Relaxed structures: P4/nmm WO3(001) on P4/nmm BiOF(001)

1 cell of WO3(001) on 2 of BiOF(001), with [010] along [110]; the film is strained by −0.5% and −0.5% in the plane and +1.2% along its normal. The learned potential PET-MAD placed the film on the substrate, for up to three pairs of terminations. DFT then relaxed up to 6 Å on each side of the interface, with the rest of the substrate held and the rest of the film rigid, and the same atoms of each slab alone.

The interface (12 Bi, 12 F, 48 O and 12 W atoms), relaxed in r2SCAN+rVV10:
84
Lattice="3.7289 3.7289 0 -3.7289 3.7289 0 0 0 56" pbc="T T F"
F -1.728 3.902 6.93
F 2.001 3.902 6.93
Bi -0.102 1.746 7.754
Bi -0.102 5.475 7.754
O 1.844 1.847 9.062
O -0.016 3.707 9.061
O 1.844 5.576 9.062
O -0.016 7.436 9.061
Bi -1.91 3.669 10.35
Bi 1.819 3.669 10.35
F 0.049 1.938 11.223
F 0.049 5.666 11.223
F -1.864 3.729 13.103
F 1.864 3.729 13.103
Bi 0 1.864 13.953
Bi 0 5.593 13.953
O 0 0 15.25
O -1.864 1.864 15.25
O 1.864 1.864 15.25
O 0 3.729 15.25
Bi -1.864 3.729 16.548
Bi 1.864 3.729 16.548
F 0 1.864 17.397
F 0 5.593 17.397
F -1.693 3.725 19.287
F 1.712 3.726 19.29
Bi 0.012 1.94 20.145
Bi 0.012 5.511 20.145
O -3.716 3.725 21.381
O -1.853 5.59 21.45
O -1.853 1.86 21.45
O 0.01 3.725 21.462
Bi -1.953 3.725 22.734
Bi 1.986 3.725 22.74
F 0.004 1.439 23.624
F 0.005 6.01 23.625
O 0.025 3.721 25.017
W 0.028 3.716 26.707
O 0.001 1.826 27.011
O -1.873 3.745 26.974
O 1.927 3.694 26.974
O 0.052 5.611 27.016
W -3.701 3.716 27.417
O 0.031 3.716 29.024
O -3.698 3.717 29.139
W 0.032 3.698 30.757
O 0.099 1.854 31.066
O -1.833 3.657 31.071
O 1.896 3.789 31.073
O -0.032 5.582 31.077
W -3.698 3.699 31.395
O 0.031 3.719 33.002
O -3.699 3.72 33.109
W 0.032 3.7 34.718
O 0.099 1.854 35.035
O -1.833 3.657 35.04
O 1.896 3.789 35.042
O -0.032 5.582 35.046
W -3.698 3.699 35.365
O 0.031 3.719 36.971
O -3.699 3.72 37.078
W 0.032 3.7 38.688
O 0.099 1.854 39.004
O -1.833 3.657 39.009
O 1.896 3.789 39.011
O -0.032 5.582 39.015
W -3.698 3.699 39.334
O 0.031 3.719 40.94
O -3.699 3.72 41.047
W 0.032 3.7 42.657
O 0.099 1.854 42.973
O -1.833 3.657 42.978
O 1.896 3.789 42.98
O -0.032 5.582 42.984
W -3.698 3.699 43.303
O 0.032 3.717 44.942
O -3.699 3.719 45.04
W 0.037 3.711 46.658
O 0.126 1.887 47.092
O -1.8 3.625 47.1
O 1.861 3.822 47.099
O -0.07 5.551 47.102
W -3.692 3.709 47.403
O -3.697 3.723 49.087

The strained slab of P4/nmm WO3(001) alone (36 O and 12 W atoms), relaxed in r2SCAN+rVV10:
48
Lattice="3.7289 3.7289 0 -3.7289 3.7289 0 0 0 38.4" pbc="T T F"
O 0.051 3.716 7.157
W 0.051 3.705 8.84
O -0.05 1.816 9.142
O 1.95 3.615 9.146
O -1.845 3.822 9.15
O 0.155 5.612 9.153
W -3.676 3.706 9.584
O 0.052 3.711 11.191
O -3.679 3.712 11.306
W 0.053 3.694 12.924
O 0.12 1.849 13.239
O -1.812 3.652 13.245
O 1.917 3.784 13.247
O -0.011 5.577 13.251
W -3.677 3.694 13.569
O 0.052 3.714 15.176
O -3.678 3.715 15.283
W 0.053 3.695 16.892
O 0.12 1.849 17.209
O -1.812 3.652 17.214
O 1.917 3.784 17.216
O -0.011 5.577 17.22
W -3.677 3.694 17.538
O 0.052 3.714 19.145
O -3.678 3.715 19.252
W 0.053 3.695 20.862
O 0.12 1.849 21.178
O -1.812 3.652 21.183
O 1.917 3.784 21.185
O -0.011 5.577 21.189
W -3.677 3.694 21.508
O 0.052 3.714 23.114
O -3.678 3.715 23.221
W 0.053 3.695 24.831
O 0.12 1.849 25.147
O -1.812 3.652 25.152
O 1.917 3.784 25.154
O -0.011 5.577 25.158
W -3.677 3.694 25.477
O 0.053 3.712 27.116
O -3.678 3.715 27.214
W 0.058 3.706 28.832
O 0.147 1.883 29.266
O -1.779 3.62 29.273
O 1.882 3.817 29.272
O -0.05 5.547 29.276
W -3.671 3.704 29.576
O -3.676 3.719 31.26
